Relaxed structures: I-42d AgAlS2(101) on F-43m CdSe(110)

3 cells of AgAlS2(101) on 4 of CdSe(110), with [13-1] along [1-1-1]; the film is strained by +4.0% and +0.9% in the plane and −2.4% along its normal. The learned potential PET-MAD placed the film on the substrate, for up to three pairs of terminations. DFT then relaxed up to 6 Å on each side of the interface, with the rest of the substrate held and the rest of the film rigid, and the same atoms of each slab alone.

The interface (24 Ag, 24 Al, 44 Cd, 48 S and 44 Se atoms), relaxed in r2SCAN+rVV10:
184
Lattice="8.6421 6.1109 0 -8.6421 6.1109 0 0 0 56" pbc="T T F"
Se -2.155 1.693 7.193
Se 2.166 1.693 7.193
Se -2.155 7.804 7.193
Se 2.166 7.804 7.193
Cd 0.005 0.479 7.925
Cd -4.316 6.59 7.925
Cd 0.005 6.59 7.925
Cd 4.326 6.59 7.925
Cd -2.156 3.071 9.417
Cd 2.165 3.071 9.417
Cd -2.156 9.182 9.417
Cd 2.165 9.182 9.417
Se -4.318 4.598 9.587
Se 0.004 4.598 9.587
Se 4.325 4.598 9.587
Se 0.003 10.708 9.587
Cd 0.005 0.041 11.744
Se -2.156 1.574 11.655
Se 2.165 1.574 11.655
Cd -4.316 6.152 11.744
Cd 0.005 6.152 11.744
Cd 4.326 6.152 11.744
Se -2.156 7.685 11.655
Se 2.165 7.685 11.655
Cd -2.16 3.055 13.849
Cd 2.16 3.055 13.849
Se -4.321 4.583 13.849
Se 0 4.583 13.849
Se 4.321 4.583 13.849
Cd -2.16 9.166 13.849
Cd 2.16 9.166 13.849
Se 0 10.694 13.849
Cd 0 0 16.01
Se -2.161 1.528 16.01
Se 2.161 1.528 16.01
Cd -4.321 6.111 16.01
Cd 0 6.111 16.01
Cd 4.321 6.111 16.01
Se -2.16 7.639 16.01
Se 2.16 7.639 16.01
Cd -2.16 3.055 18.17
Cd 2.16 3.055 18.17
Se -4.321 4.583 18.17
Se 0 4.583 18.17
Se 4.321 4.583 18.17
Cd -2.16 9.166 18.17
Cd 2.16 9.166 18.17
Se 0 10.694 18.17
Cd 0 0 20.331
Se -2.16 1.528 20.331
Se 2.16 1.528 20.331
Cd -4.321 6.111 20.331
Cd 0 6.111 20.331
Cd 4.321 6.111 20.331
Se -2.16 7.639 20.331
Se 2.16 7.639 20.331
Cd -2.16 3.055 22.491
Cd 2.16 3.055 22.491
Se -4.321 4.583 22.491
Se 0 4.583 22.491
Se 4.321 4.583 22.491
Cd -2.16 9.166 22.491
Cd 2.16 9.166 22.491
Se 0 10.694 22.491
Se 2.191 1.552 24.647
Cd -0.085 6.127 24.626
Cd -4.286 6.153 24.622
Se 6.53 7.526 24.552
Se 2.104 7.601 24.631
Cd -8.562 6.06 24.678
Cd 4.293 6.122 24.686
Se -2.181 7.735 24.7
Se -4.271 4.224 26.445
Cd -1.984 2.913 26.699
Cd 2.006 9.192 26.729
Cd 2.326 3.147 26.763
Se 0.065 4.558 26.762
Cd -2.216 9.304 26.89
Se -0.02 10.802 26.916
Se 4.3 4.849 27.06
Cd -3.994 5.668 28.543
Cd -0.296 6.303 28.646
Se -6.081 7.363 28.598
Se -1.886 1.42 28.838
Se -2.45 7.671 28.873
Se 1.845 7.846 29.081
Cd -8.337 6.098 29.309
Cd 3.603 5.859 29.44
S -4.082 3.985 30.536
S 1.811 4.096 30.463
S -0.844 10.176 30.554
Al 2.929 2.157 30.827
Al -2.591 2.314 30.885
Al 0.526 8.429 31.061
S -0.643 6.505 31.504
S 4.948 6.437 31.561
S -6.713 6.424 31.737
Al 6.151 4.531 32.029
Al -5.425 4.622 32.227
Al 0.43 4.645 32.154
S -3.967 8.884 32.23
S -1.069 2.918 32.462
S 1.892 8.963 32.748
Ag -2.561 6.966 33.165
Ag 3.183 6.85 33.376
Ag 0.113 0.897 33.475
S 1.616 4.971 34.032
S -4.138 5.113 34.003
S -1.387 11.132 33.952
Ag 3.39 3.084 34.456
Ag -2.533 3.196 34.59
Ag 0.235 9.319 34.704
S -1.108 7.254 35.34
S -6.817 7.311 35.38
S 4.712 7.306 35.384
Al -5.408 5.577 35.813
Al 0.354 5.577 35.813
Al 6.115 5.577 35.813
S -0.781 3.691 36.402
S 4.98 3.691 36.402
S 2.099 9.802 36.402
Al 0.356 1.808 36.996
Al -2.525 7.918 36.996
Al 3.237 7.918 36.996
S -3.943 6.191 37.423
S 1.819 6.191 37.423
S 7.58 6.191 37.423
Ag -2.579 4.153 38.182
Ag 3.183 4.153 38.182
Ag 0.302 10.264 38.182
S 1.581 2.255 38.838
S -1.3 8.366 38.838
S 4.462 8.366 38.838
Ag -5.463 6.468 39.491
Ag 0.298 6.468 39.491
Ag 6.059 6.468 39.491
S -1.06 4.428 40.252
S 4.701 4.428 40.252
S 1.82 10.538 40.252
Al 0.354 2.696 40.682
Al -2.527 8.807 40.682
Al 3.234 8.807 40.682
S -0.781 0.811 41.271
S -3.662 6.921 41.271
S 2.099 6.921 41.271
Al -2.525 5.038 41.865
Al 3.237 5.038 41.865
Al 0.356 11.149 41.865
S -3.943 3.31 42.292
S 1.819 3.31 42.292
S -1.062 9.421 42.292
Ag -5.459 7.383 43.051
Ag 0.302 7.383 43.051
Ag 6.064 7.383 43.051
S -7.061 5.486 43.707
S -1.3 5.486 43.707
S 4.462 5.486 43.707
Ag 0.337 3.633 44.384
Ag -2.544 9.744 44.384
Ag 3.218 9.744 44.384
S -1.058 1.625 45.111
S -3.938 7.736 45.111
S 1.823 7.736 45.111
Al -8.268 6.024 45.538
Al -2.507 6.024 45.538
Al 3.255 6.024 45.538
S -3.631 4.14 46.154
S 2.13 4.14 46.154
S -0.75 10.251 46.154
Al -2.424 2.298 46.836
Al -5.304 8.409 46.836
Al 0.457 8.409 46.836
S -6.683 6.562 47.095
S -0.921 6.562 47.095
S 4.84 6.562 47.095
Ag -5.723 4.199 47.53
Ag 0.039 4.199 47.53
Ag 5.8 4.199 47.53
Ag 0.217 1.426 48.354
Ag -2.663 7.537 48.354
Ag 3.098 7.537 48.354
S -1.599 2.83 48.817
S -4.48 8.941 48.817
S 1.282 8.941 48.817

The strained slab of I-42d AgAlS2(101) alone (24 Ag, 24 Al and 48 S atoms), relaxed in r2SCAN+rVV10:
96
Lattice="8.6421 6.1109 0 -8.6421 6.1109 0 0 0 32" pbc="T T F"
S -3.923 3.892 6.866
S 1.837 3.891 6.866
S -1.042 10.003 6.867
S -6.551 6.362 7.658
S -0.79 6.362 7.658
S 4.971 6.362 7.658
Al -2.864 2.297 7.872
Al 2.897 2.297 7.872
Al 0.017 8.408 7.872
Al -5.369 4.579 8.397
Al 0.393 4.578 8.398
Al 6.154 4.579 8.397
S -0.97 2.759 8.922
S -3.851 8.87 8.922
S 1.911 8.87 8.922
Ag 0.427 0.669 9.529
Ag -2.454 6.78 9.529
Ag 3.308 6.78 9.529
S -4.203 5.068 10.288
S 1.558 5.068 10.288
S -1.322 11.179 10.288
Ag -2.56 3.193 10.894
Ag 3.202 3.193 10.894
Ag 0.321 9.304 10.894
S -6.837 7.285 11.677
S -1.075 7.285 11.677
S 4.686 7.285 11.677
Al -5.409 5.578 12.122
Al 0.353 5.578 12.122
Al 6.114 5.578 12.122
S -0.782 3.693 12.711
S 4.979 3.693 12.711
S 2.099 9.804 12.711
Al 0.355 1.809 13.306
Al -2.525 7.92 13.306
Al 3.236 7.92 13.306
S -3.944 6.192 13.732
S 1.818 6.192 13.732
S 7.579 6.192 13.732
Ag -2.579 4.155 14.492
Ag 3.182 4.155 14.492
Ag 0.301 10.265 14.492
S 1.58 2.257 15.148
S -1.3 8.368 15.148
S 4.461 8.368 15.148
Ag -5.464 6.469 15.8
Ag 0.297 6.469 15.8
Ag 6.059 6.469 15.8
S -1.061 4.429 16.562
S 4.7 4.429 16.562
S 1.82 10.54 16.562
Al 0.353 2.698 16.991
Al -2.528 8.809 16.991
Al 3.234 8.809 16.991
S -0.782 0.812 17.58
S -3.663 6.923 17.58
S 2.099 6.923 17.58
Al -2.525 5.039 18.174
Al 3.236 5.039 18.174
Al 0.355 11.15 18.174
S -3.944 3.312 18.601
S 1.818 3.311 18.601
S -1.063 9.422 18.601
Ag -5.46 7.385 19.36
Ag 0.302 7.385 19.36
Ag 6.063 7.385 19.36
S -7.062 5.487 20.017
S -1.3 5.487 20.017
S 4.461 5.487 20.017
Ag 0.336 3.635 20.693
Ag -2.544 9.746 20.693
Ag 3.217 9.746 20.693
S -1.058 1.627 21.42
S -3.939 7.738 21.42
S 1.822 7.738 21.42
Al -8.269 6.025 21.847
Al -2.507 6.025 21.847
Al 3.254 6.025 21.847
S -3.632 4.142 22.464
S 2.13 4.142 22.464
S -0.751 10.252 22.464
Al -2.424 2.3 23.145
Al -5.305 8.411 23.145
Al 0.457 8.411 23.145
S -6.683 6.564 23.405
S -0.922 6.564 23.405
S 4.839 6.564 23.405
Ag -5.723 4.2 23.839
Ag 0.038 4.2 23.839
Ag 5.8 4.2 23.839
Ag 0.217 1.427 24.663
Ag -2.664 7.538 24.663
Ag 3.098 7.538 24.663
S -1.6 2.832 25.126
S -4.48 8.943 25.126
S 1.281 8.943 25.126

The interface (24 Ag, 24 Al, 44 Cd, 48 S and 44 Se atoms), relaxed in r2SCAN+rVV10:
184
Lattice="8.6421 6.1109 0 -8.6421 6.1109 0 0 0 56" pbc="T T F"
Se -2.155 1.693 7.077
Se 2.166 1.693 7.077
Se -2.155 7.804 7.077
Se 2.166 7.804 7.077
Cd 0.005 0.479 7.809
Cd -4.316 6.59 7.809
Cd 0.005 6.59 7.809
Cd 4.326 6.59 7.809
Cd -2.156 3.071 9.301
Cd 2.165 3.071 9.301
Cd -2.156 9.182 9.301
Cd 2.165 9.182 9.301
Se -4.318 4.598 9.471
Se 0.004 4.598 9.471
Se 4.325 4.598 9.471
Se 0.003 10.708 9.471
Se -2.156 1.574 11.539
Se 2.165 1.574 11.539
Se -2.156 7.685 11.539
Se 2.165 7.685 11.539
Cd 0.005 0.041 11.628
Cd -4.316 6.152 11.628
Cd 0.005 6.152 11.628
Cd 4.326 6.152 11.628
Cd -2.16 3.055 13.733
Cd 2.16 3.055 13.733
Se -4.321 4.583 13.733
Se 0 4.583 13.733
Se 4.321 4.583 13.733
Cd -2.16 9.166 13.733
Cd 2.16 9.166 13.733
Se 0 10.694 13.733
Cd 0 0 15.894
Se -2.161 1.528 15.894
Se 2.161 1.528 15.894
Cd -4.321 6.111 15.894
Cd 0 6.111 15.894
Cd 4.321 6.111 15.894
Se -2.16 7.639 15.894
Se 2.16 7.639 15.894
Cd -2.16 3.055 18.055
Cd 2.16 3.055 18.055
Se -4.321 4.583 18.055
Se 0 4.583 18.055
Se 4.321 4.583 18.055
Cd -2.16 9.166 18.055
Cd 2.16 9.166 18.055
Se 0 10.694 18.055
Cd 0 0 20.215
Se -2.16 1.528 20.215
Se 2.16 1.528 20.215
Cd -4.321 6.111 20.215
Cd 0 6.111 20.215
Cd 4.321 6.111 20.215
Se -2.16 7.639 20.215
Se 2.16 7.639 20.215
Cd -2.16 3.055 22.376
Cd 2.16 3.055 22.376
Se -4.321 4.583 22.376
Se 0 4.583 22.376
Se 4.321 4.583 22.376
Cd -2.16 9.166 22.376
Cd 2.16 9.166 22.376
Se 0 10.694 22.376
Cd 0.018 0.093 24.457
Cd -4.319 6.122 24.536
Cd 4.285 6.135 24.506
Se -2.136 7.616 24.518
Se 2.117 7.628 24.508
Se 6.453 7.644 24.519
Se 2.188 1.581 24.571
Cd -0.003 6.031 24.584
Cd -2.17 9.255 26.587
Cd 2.157 9.289 26.573
Se -0.009 10.768 26.576
Se -4.268 4.594 26.7
Se 4.28 4.619 26.667
Cd -2.231 2.926 26.766
Cd 2.223 2.99 26.847
Se -0.034 4.457 26.754
Cd -0.225 6.456 28.388
Cd 4.092 6.205 28.749
Se 2.001 7.747 28.673
Cd -4.08 6.135 28.841
Cd 8.577 6.097 28.757
Se -6.362 7.502 28.929
Se 6.38 7.522 28.91
Se -2.183 8.045 28.895
Ag -4.38 8.768 30.508
Ag 1.711 9.338 30.591
Ag -1.4 3.02 30.705
S -2.732 5.134 30.838
S 3.271 4.939 30.858
S 0.383 11.29 31.06
Ag -6.638 7.123 31.638
Ag -1.196 6.954 31.695
Ag 4.622 6.791 31.852
S 0.506 3.008 32.32
S 3.495 9.03 32.393
S -2.397 9.12 32.368
Al 2.013 4.703 32.675
Al -3.765 4.694 32.761
Al -0.905 10.786 32.786
S 0.841 6.615 33.158
S 6.619 6.59 33.343
S -4.925 6.581 33.353
Al -0.914 2.368 33.972
Al 1.967 8.445 33.953
Al -3.817 8.478 33.987
S 3.343 4.046 34.406
S -2.338 4.083 34.42
S 0.518 10.12 34.431
Ag -0.859 6.107 35.03
Ag -6.724 6.031 35.102
Ag 4.81 6.036 35.083
S 0.266 1.767 35.792
S -2.615 7.878 35.792
S 3.146 7.878 35.792
Ag -3.898 3.665 36.445
Ag 1.863 3.665 36.445
Ag -1.017 9.776 36.445
S -5.256 5.706 37.206
S 0.505 5.706 37.206
S 6.266 5.706 37.206
Al -0.962 1.326 37.636
Al -3.842 7.437 37.636
Al 1.919 7.437 37.636
S -2.097 3.212 38.225
S 3.665 3.212 38.225
S 0.784 9.323 38.225
Al -6.721 5.096 38.819
Al -0.959 5.096 38.819
Al 4.802 5.096 38.819
S 0.503 0.713 39.246
S -2.377 6.823 39.246
S 3.384 6.823 39.246
Ag 1.868 2.75 40.005
Ag -1.013 8.861 40.005
Ag 4.748 8.861 40.005
S -5.496 4.648 40.661
S 0.266 4.648 40.661
S 6.027 4.648 40.661
Ag -3.898 6.546 41.314
Ag 1.864 6.546 41.314
Ag 7.625 6.546 41.314
S -2.376 2.476 42.075
S 3.386 2.476 42.075
S 0.505 8.587 42.075
Al -0.962 4.207 42.505
Al 4.8 4.207 42.505
Al 1.919 10.318 42.505
S -7.858 6.093 43.094
S -2.096 6.093 43.094
S 3.665 6.093 43.094
Al 1.922 1.865 43.688
Al -0.959 7.976 43.688
Al 4.802 7.976 43.688
S 0.503 3.593 44.115
S -2.378 9.704 44.115
S 3.384 9.704 44.115
Ag -3.888 5.602 44.92
Ag 1.873 5.602 44.92
Ag 7.635 5.602 44.92
S -5.51 7.484 45.523
S 0.251 7.484 45.523
S 6.013 7.484 45.523
Ag -0.871 3.105 46.25
Ag -3.752 9.216 46.25
Ag 2.01 9.216 46.25
S -2.281 5.171 46.88
S 3.481 5.171 46.88
S 0.6 11.282 46.88
Al -6.684 6.994 47.414
Al -0.923 6.994 47.414
Al 4.838 6.994 47.414
Al -4.194 4.708 47.901
Al 1.567 4.708 47.901
Al -1.313 10.819 47.901
S 0.769 2.663 48.146
S -2.112 8.774 48.146
S 3.649 8.774 48.146
S -5.231 6.305 48.933
S 0.53 6.305 48.933
S 6.291 6.305 48.933

The strained slab of I-42d AgAlS2(101) alone (24 Ag, 24 Al and 48 S atoms), relaxed in r2SCAN+rVV10:
96
Lattice="8.6421 6.1109 0 -8.6421 6.1109 0 0 0 32" pbc="T T F"
S -2.913 5.248 6.886
S 2.849 5.248 6.886
S -0.032 11.359 6.886
Ag -1.062 3.864 7.295
Ag 4.7 3.864 7.295
Ag 1.819 9.975 7.295
Ag -7.003 6.615 8.149
Ag -1.242 6.614 8.149
Ag 4.52 6.615 8.149
S 0.64 2.853 8.586
S -2.241 8.963 8.586
S 3.52 8.963 8.586
Al -3.74 4.693 8.857
Al 2.021 4.693 8.857
Al -0.86 10.804 8.857
S -4.935 6.543 9.534
S 0.826 6.543 9.534
S 6.587 6.543 9.534
Al -0.933 2.316 10.153
Al -3.814 8.427 10.153
Al 1.948 8.427 10.153
S -2.376 4.019 10.576
S 3.386 4.019 10.576
S 0.505 10.13 10.576
Ag -6.731 6.031 11.296
Ag -0.969 6.031 11.296
Ag 4.792 6.031 11.295
S 0.268 1.775 11.985
S -2.613 7.886 11.985
S 3.148 7.886 11.985
Ag -3.896 3.673 12.638
Ag 1.866 3.673 12.638
Ag -1.015 9.784 12.638
S -5.254 5.713 13.399
S 0.507 5.713 13.399
S 6.268 5.713 13.399
Al -0.959 1.334 13.829
Al -3.84 7.445 13.829
Al 1.921 7.445 13.829
S -2.094 3.22 14.418
S 3.667 3.22 14.418
S 0.786 9.331 14.418
Al -6.719 5.103 15.012
Al -0.957 5.103 15.012
Al 4.804 5.103 15.012
S 0.505 0.72 15.439
S -2.375 6.831 15.439
S 3.386 6.831 15.439
Ag -3.892 2.758 16.198
Ag 1.87 2.758 16.198
Ag -1.011 8.868 16.198
S -5.494 4.655 16.854
S 0.268 4.655 16.854
S 6.029 4.655 16.854
Ag -3.896 6.554 17.507
Ag 1.866 6.554 17.507
Ag 7.627 6.554 17.507
S -2.374 2.483 18.268
S 3.388 2.483 18.268
S 0.507 8.594 18.268
Al -0.96 4.215 18.698
Al 4.802 4.215 18.698
Al 1.921 10.325 18.698
S -7.856 6.1 19.287
S -2.094 6.1 19.287
S 3.667 6.1 19.287
Al 1.924 1.873 19.881
Al -0.957 7.984 19.881
Al 4.804 7.984 19.881
S 0.505 3.601 20.308
S -2.375 9.712 20.308
S 3.386 9.712 20.308
Ag -3.886 5.609 21.113
Ag 1.875 5.609 21.113
Ag 7.637 5.609 21.113
S -5.508 7.491 21.716
S 0.254 7.491 21.716
S 6.015 7.491 21.716
Ag -0.869 3.113 22.443
Ag -3.749 9.223 22.443
Ag 2.012 9.223 22.443
S -2.279 5.179 23.073
S 3.483 5.179 23.073
S 0.602 11.29 23.073
Al -6.682 7.001 23.607
Al -0.921 7.001 23.607
Al 4.84 7.001 23.607
Al -4.192 4.715 24.094
Al 1.569 4.715 24.094
Al -1.311 10.826 24.094
S 0.771 2.671 24.339
S -2.11 8.782 24.339
S 3.652 8.782 24.339
S -5.229 6.312 25.126
S 0.532 6.312 25.126
S 6.294 6.312 25.126
